Relaxed structures: P63/mmc Zn(0001) on Pnma Sb2Se3(100)

15 cells of Zn(0001) on 2 of Sb2Se3(100), with [11-20] along [010]; the film is strained by +2.3% and +1.3% in the plane and −4.0% along its normal. The learned potential PET-MAD placed the film on the substrate, for up to three pairs of terminations. DFT then relaxed up to 6 Å on each side of the interface, with the rest of the substrate held and the rest of the film rigid, and the same atoms of each slab alone.

The interface (Sb32Se48Zn75), relaxed in r2SCAN+rVV10:
155
Lattice="-7.983 0 0 -3.9915 -11.6356 0 0 0 48" pbc="T T F"
Se -10.981 -9.415 6.8
Se -6.989 -9.415 6.8
Se -8.986 -6.355 7.618
Se -4.995 -6.355 7.618
Sb -8.989 -11.11 7.672
Sb -4.997 -11.11 7.672
Se -6.986 -1.552 8.796
Se -2.994 -1.552 8.796
Sb -6.991 -7.593 8.862
Sb -3 -7.593 8.862
Sb -8.986 -3.757 9.779
Sb -4.995 -3.757 9.779
Se -8.983 -10.143 10.051
Se -4.991 -10.143 10.051
Se -6.989 -5.22 10.882
Se -2.998 -5.22 10.882
Sb -6.99 -0.424 11.125
Sb -2.999 -0.424 11.125
Se -4.989 -2.251 11.95
Se -0.998 -2.251 11.95
Se -6.985 -8.068 12.904
Se -2.994 -8.068 12.904
Sb -8.981 -6.258 13.684
Sb -4.989 -6.258 13.684
Se -8.981 -11.002 13.896
Se -4.989 -11.002 13.896
Se -6.985 -4.331 14.785
Se -2.994 -4.331 14.785
Sb -10.977 -9.64 15.066
Sb -6.985 -9.64 15.066
Sb -4.989 -1.996 15.785
Sb -0.998 -1.996 15.785
Se -8.981 -7.304 16.066
Se -4.989 -7.304 16.066
Se -6.985 -0.633 16.955
Se -2.994 -0.633 16.955
Sb -6.985 -5.378 17.167
Sb -2.994 -5.378 17.167
Se -8.981 -3.567 17.946
Se -4.989 -3.567 17.946
Se -10.977 -9.385 18.901
Se -6.985 -9.385 18.901
Sb -8.981 -11.196 19.68
Sb -4.989 -11.196 19.68
Se -8.981 -6.451 19.892
Se -4.989 -6.451 19.892
Se -6.985 -1.487 20.782
Se -2.994 -1.487 20.782
Sb -6.985 -7.814 21.062
Sb -2.994 -7.814 21.062
Sb -8.981 -3.822 21.782
Sb -4.989 -3.822 21.782
Se -8.981 -10.149 22.062
Se -4.989 -10.149 22.062
Se -6.985 -5.184 22.951
Se -2.994 -5.184 22.951
Sb -6.985 -0.44 23.164
Sb -2.994 -0.44 23.164
Se -4.989 -2.251 23.943
Se -0.998 -2.251 23.943
Se -6.949 -8.017 24.881
Se -3.038 -8.018 24.876
Sb -5 -6.19 25.647
Sb -8.993 -6.069 25.695
Se -4.991 -10.99 25.939
Se -8.982 -10.873 25.854
Se -7.033 -4.307 26.702
Se -2.957 -4.303 26.707
Sb -10.981 -9.506 27.031
Sb -6.977 -9.508 27.037
Sb -4.991 -1.683 27.575
Sb -1.004 -1.771 27.758
Se -8.987 -7.287 28.044
Se -4.993 -7.257 28.086
Se -6.932 -0.508 29.019
Se -3.061 -0.512 29.019
Sb -6.981 -5.395 29.136
Sb -2.999 -5.392 29.143
Se -4.993 -3.538 29.601
Se -8.98 -3.517 29.941
Zn -6.356 -0.583 31.788
Zn -3.661 -0.577 31.804
Zn -9.004 -9.947 32.042
Zn -6.339 -9.912 32.047
Zn -3.682 -9.916 32.048
Zn -5.011 -7.635 32.041
Zn -10.329 -7.657 32.067
Zn -7.678 -7.651 32.063
Zn -5.01 -2.88 32.08
Zn -3.679 -5.342 32.245
Zn -7.61 -2.857 32.233
Zn -2.407 -2.864 32.243
Zn -1.02 -0.552 32.205
Zn -9.005 -5.394 32.265
Zn -6.349 -5.351 32.252
Zn -10.318 -10.699 34.363
Zn -7.673 -10.7 34.365
Zn -5.006 -10.67 34.421
Zn -8.997 -8.398 34.399
Zn -6.34 -8.387 34.401
Zn -3.676 -8.392 34.402
Zn -5.006 -6.08 34.44
Zn -8.994 -3.704 34.371
Zn -6.321 -3.704 34.419
Zn -3.691 -3.705 34.415
Zn -7.649 -1.333 34.445
Zn -5.005 -1.345 34.398
Zn -2.357 -1.337 34.449
Zn -7.665 -6.085 34.472
Zn -2.35 -6.085 34.467
Zn -8.998 -9.93 36.678
Zn -6.337 -9.93 36.678
Zn -3.676 -9.93 36.678
Zn -10.328 -7.603 36.678
Zn -7.667 -7.603 36.678
Zn -5.006 -7.603 36.678
Zn -8.998 -5.276 36.678
Zn -6.336 -5.276 36.678
Zn -3.675 -5.276 36.678
Zn -7.667 -2.948 36.678
Zn -5.006 -2.948 36.678
Zn -2.345 -2.948 36.678
Zn -6.336 -0.621 36.678
Zn -3.675 -0.621 36.678
Zn -1.014 -0.621 36.678
Zn -10.332 -10.699 38.91
Zn -7.671 -10.699 38.91
Zn -5.01 -10.699 38.91
Zn -9.002 -8.372 38.91
Zn -6.341 -8.372 38.91
Zn -3.68 -8.372 38.91
Zn -7.671 -6.045 38.91
Zn -5.01 -6.045 38.91
Zn -2.349 -6.045 38.91
Zn -9.002 -3.718 38.91
Zn -6.341 -3.718 38.91
Zn -3.68 -3.718 38.91
Zn -7.671 -1.391 38.91
Zn -5.01 -1.391 38.91
Zn -2.349 -1.391 38.91
Zn -9.008 -9.924 41.23
Zn -6.347 -9.924 41.23
Zn -3.686 -9.924 41.23
Zn -10.338 -7.597 41.23
Zn -7.677 -7.597 41.23
Zn -5.016 -7.597 41.23
Zn -9.008 -5.27 41.23
Zn -6.347 -5.27 41.23
Zn -3.686 -5.27 41.23
Zn -7.677 -2.943 41.23
Zn -5.016 -2.943 41.23
Zn -2.355 -2.943 41.23
Zn -6.347 -0.616 41.23
Zn -3.686 -0.616 41.23
Zn -1.025 -0.616 41.23

The strained slab of P63/mmc Zn(0001) alone (Zn75), relaxed in r2SCAN+rVV10:
75
Lattice="-7.983 0 0 -3.9915 -11.6356 0 0 0 22.4" pbc="T T F"
Zn -8.998 -9.924 6.631
Zn -6.337 -9.924 6.631
Zn -3.676 -9.924 6.631
Zn -10.329 -7.597 6.631
Zn -7.668 -7.597 6.631
Zn -5.006 -7.597 6.631
Zn -8.998 -5.27 6.631
Zn -6.337 -5.27 6.631
Zn -3.676 -5.27 6.631
Zn -7.667 -2.943 6.631
Zn -5.006 -2.943 6.631
Zn -2.345 -2.943 6.631
Zn -6.337 -0.616 6.631
Zn -3.676 -0.616 6.631
Zn -1.015 -0.616 6.631
Zn -10.325 -10.69 8.945
Zn -7.664 -10.69 8.945
Zn -5.003 -10.69 8.945
Zn -8.994 -8.363 8.945
Zn -6.333 -8.363 8.945
Zn -3.672 -8.363 8.945
Zn -7.664 -6.036 8.945
Zn -5.003 -6.036 8.945
Zn -2.342 -6.036 8.945
Zn -8.994 -3.709 8.945
Zn -6.333 -3.709 8.945
Zn -3.672 -3.709 8.945
Zn -7.664 -1.381 8.945
Zn -5.003 -1.381 8.945
Zn -2.342 -1.381 8.945
Zn -8.993 -9.921 11.199
Zn -6.332 -9.921 11.199
Zn -3.671 -9.921 11.199
Zn -10.323 -7.593 11.199
Zn -7.662 -7.593 11.199
Zn -5.001 -7.593 11.199
Zn -8.993 -5.266 11.199
Zn -6.332 -5.266 11.199
Zn -3.671 -5.266 11.199
Zn -7.662 -2.939 11.199
Zn -5.001 -2.939 11.199
Zn -2.34 -2.939 11.199
Zn -6.332 -0.612 11.199
Zn -3.671 -0.612 11.199
Zn -1.01 -0.612 11.199
Zn -10.328 -10.69 13.431
Zn -7.666 -10.69 13.431
Zn -5.006 -10.69 13.431
Zn -8.997 -8.363 13.431
Zn -6.336 -8.363 13.431
Zn -3.675 -8.363 13.431
Zn -7.666 -6.036 13.431
Zn -5.005 -6.036 13.431
Zn -2.345 -6.036 13.431
Zn -8.997 -3.709 13.431
Zn -6.336 -3.709 13.431
Zn -3.675 -3.709 13.431
Zn -7.667 -1.382 13.431
Zn -5.005 -1.382 13.431
Zn -2.344 -1.382 13.431
Zn -9.003 -9.915 15.751
Zn -6.342 -9.915 15.751
Zn -3.681 -9.915 15.751
Zn -10.334 -7.588 15.751
Zn -7.673 -7.588 15.751
Zn -5.012 -7.588 15.751
Zn -9.003 -5.261 15.751
Zn -6.342 -5.261 15.751
Zn -3.681 -5.261 15.751
Zn -7.673 -2.934 15.751
Zn -5.012 -2.934 15.751
Zn -2.351 -2.934 15.751
Zn -6.342 -0.607 15.751
Zn -3.681 -0.607 15.751
Zn -1.02 -0.607 15.751
